Relaxed point defects in VHf2Si2 (P4/mbm)

Each is one defect in a periodic cell, named by the atoms that it adds and removes. Nearby atoms may have rearranged, and its site needn't be the most stable one. Unless it was free, the lattice is the bulk crystal's, which may come from another functional.

One Hf vacancy (Hf23Si24V12), relaxed in r2SCAN:
59
Lattice="-6.613 6.613 0 -0.0034 -6.6164 -11.2816 -13.2395 -13.2395 -22.5633" pbc="T T T"
Si -12.313 -17.476 -30.199
Si -14.071 -15.718 -30.088
Hf -12.099 -15.41 -28.218
Hf -15.399 -14.39 -28.218
Si -10.786 -14.094 -26.329
V -13.238 -13.239 -26.32
Si -15.692 -12.387 -26.319
V -16.547 -9.934 -26.328
Hf -11.091 -12.078 -24.461
Hf -14.376 -11.073 -24.429
Hf -18.684 -8.791 -24.437
Hf -15.395 -7.774 -24.43
V -16.543 -9.93 -22.572
Si -14.068 -9.101 -22.559
Si -9.114 -12.378 -22.534
Si -17.404 -7.442 -22.534
Si -12.309 -10.86 -22.448
Hf -7.756 -11.087 -20.683
Hf -12.092 -8.774 -20.683
Hf -15.398 -7.771 -20.683
Si -5.769 -10.781 -18.801
V -9.92 -9.908 -18.772
Si -7.459 -9.09 -18.799
Si -10.786 -7.46 -18.8
V -13.239 -6.626 -18.794
Si -15.727 -5.765 -18.832
Hf -5.452 -8.784 -16.929
Hf -8.772 -7.777 -16.919
Hf -11.086 -5.464 -16.917
Hf -14.378 -4.485 -16.929
Si -4.166 -7.474 -15.037
V -6.619 -6.619 -15.046
Si -9.072 -5.767 -15.047
Si -12.389 -4.16 -15.042
V -9.927 -3.314 -15.038
Si -14.083 -2.466 -15.039
Hf -4.469 -5.46 -13.167
Hf -7.762 -4.481 -13.155
Hf -8.768 -1.161 -13.165
Hf -12.093 -2.177 -13.148
V -6.623 -6.623 -11.29
Si -2.473 -5.76 -11.284
Si -5.765 -4.164 -11.283
V -9.917 -3.292 -11.312
Si -7.456 -2.474 -11.285
Si -10.783 -0.844 -11.284
Hf -4.466 -5.464 -9.401
Hf -1.159 -4.454 -9.401
Hf -5.459 -2.177 -9.401
Hf -8.771 -1.158 -9.401
Si -4.168 -0.819 -7.551
V -3.307 -3.307 -7.513
V -6.638 -0.013 -7.49
Si -9.086 0.853 -7.518
Hf -7.752 2.163 -5.655
Hf -4.468 1.158 -5.623
Si -5.77 2.46 -3.761
Si -7.464 4.154 -3.764
V -0.021 -0.009 -0.031

One V vacancy (Hf24Si24V11, net moment 1.5 μB), relaxed in r2SCAN:
59
Lattice="-6.613 6.613 0 -0.0034 -6.6164 -11.2816 -13.2395 -13.2395 -22.5633" pbc="T T T"
Si -12.391 -17.404 -30.083
Si -14.094 -15.71 -30.09
Hf -12.087 -15.401 -28.212
Hf -17.699 -12.082 -28.198
V -13.24 -13.24 -26.423
Si -10.789 -14.095 -26.327
Si -15.69 -12.384 -26.327
V -16.546 -9.933 -26.296
Hf -11.092 -12.095 -24.442
Hf -14.387 -11.082 -24.441
Hf -18.705 -8.784 -24.441
Hf -15.386 -7.788 -24.44
Si -9.082 -12.399 -22.563
Si -12.381 -10.748 -22.563
Si -14.077 -9.083 -22.563
Si -17.366 -7.484 -22.563
Hf -11.092 -12.095 -20.684
Hf -7.775 -11.088 -20.686
Hf -12.084 -8.771 -20.686
Hf -15.386 -7.788 -20.686
Si -5.769 -10.765 -18.808
V -9.93 -9.93 -18.836
Si -7.472 -9.072 -18.801
Si -10.767 -7.474 -18.807
V -13.236 -6.623 -18.802
Si -15.705 -5.773 -18.807
Hf -5.468 -8.781 -16.915
Hf -8.776 -7.781 -16.917
Hf -11.08 -5.462 -16.928
Hf -14.388 -4.462 -16.93
Si -4.151 -7.47 -15.038
V -6.62 -6.62 -15.043
Si -9.089 -5.769 -15.038
Si -12.384 -4.171 -15.044
V -9.926 -3.313 -15.009
Si -14.087 -2.478 -15.037
Hf -4.47 -5.454 -13.159
Hf -7.772 -4.471 -13.159
Hf -12.081 -2.155 -13.159
Hf -8.764 -1.148 -13.161
V -6.62 -6.62 -11.282
Si -2.49 -5.759 -11.282
Si -5.779 -4.16 -11.282
V -9.926 -3.313 -11.282
Si -7.475 -2.495 -11.282
Si -10.774 -0.844 -11.282
Hf -4.47 -5.454 -9.405
Hf -1.151 -4.459 -9.404
Hf -5.469 -2.161 -9.404
Hf -8.764 -1.148 -9.403
V -3.31 -3.31 -7.549
Si -4.166 -0.859 -7.518
Si -9.067 0.852 -7.518
V -6.616 -0.003 -7.422
Hf -2.156 -1.161 -5.647
Hf -7.768 2.158 -5.633
Si -5.762 2.467 -3.755
Si -7.465 4.161 -3.762
V -3.306 3.306 0

One Si vacancy (Hf24Si23V12, net moment 1.4 μB), relaxed in r2SCAN:
59
Lattice="-6.613 6.613 0 -0.0034 -6.6164 -11.2816 -13.2395 -13.2395 -22.5633" pbc="T T T"
Si -12.398 -17.391 -30.11
Si -14.098 -15.691 -30.086
Hf -12.093 -15.396 -28.204
Hf -17.705 -12.084 -28.215
Si -10.784 -14.081 -26.31
V -13.242 -13.239 -26.3
Si -15.697 -12.381 -26.319
V -16.545 -9.93 -26.307
Hf -11.111 -12.058 -24.395
Hf -14.391 -11.068 -24.434
Hf -18.689 -8.803 -24.442
Hf -15.388 -7.781 -24.421
Si -9.089 -12.385 -22.563
Si -14.04 -9.129 -22.563
Si -17.397 -7.467 -22.563
Hf -11.111 -12.058 -20.731
Hf -7.753 -11.093 -20.684
Hf -12.101 -8.778 -20.693
Hf -15.388 -7.781 -20.706
Si -5.768 -10.781 -18.799
V -9.93 -9.927 -18.827
Si -7.469 -9.081 -18.803
Si -10.788 -7.472 -18.808
V -13.239 -6.624 -18.82
Si -15.701 -5.772 -18.817
Hf -5.473 -8.776 -16.922
Hf -8.778 -7.772 -16.923
Hf -11.085 -5.464 -16.912
Hf -14.387 -4.463 -16.922
Si -4.172 -7.468 -15.037
V -6.622 -6.621 -15.025
Si -9.085 -5.768 -15.028
Si -12.391 -4.158 -15.016
V -9.927 -3.311 -15.018
Si -14.091 -2.458 -15.04
Hf -4.464 -5.466 -13.161
Hf -7.75 -4.476 -13.161
Hf -12.098 -2.162 -13.152
Hf -8.769 -1.161 -13.17
V -6.617 -6.614 -11.282
Si -2.445 -5.768 -11.282
Si -5.758 -4.172 -11.282
V -9.892 -3.314 -11.282
V -3.315 -3.313 -11.282
Si -7.449 -2.48 -11.282
Si -10.775 -0.871 -11.282
V -6.616 -0.038 -11.282
Hf -4.464 -5.466 -9.402
Hf -1.155 -4.445 -9.411
Hf -5.453 -2.18 -9.403
Hf -8.769 -1.161 -9.394
V -3.309 -3.307 -7.538
Si -4.161 -0.845 -7.535
V -6.619 -0.003 -7.545
Si -9.074 0.855 -7.526
Hf -2.158 -1.152 -5.641
Hf -7.767 2.156 -5.641
Si -5.761 2.451 -3.764
Si -7.462 4.152 -3.761
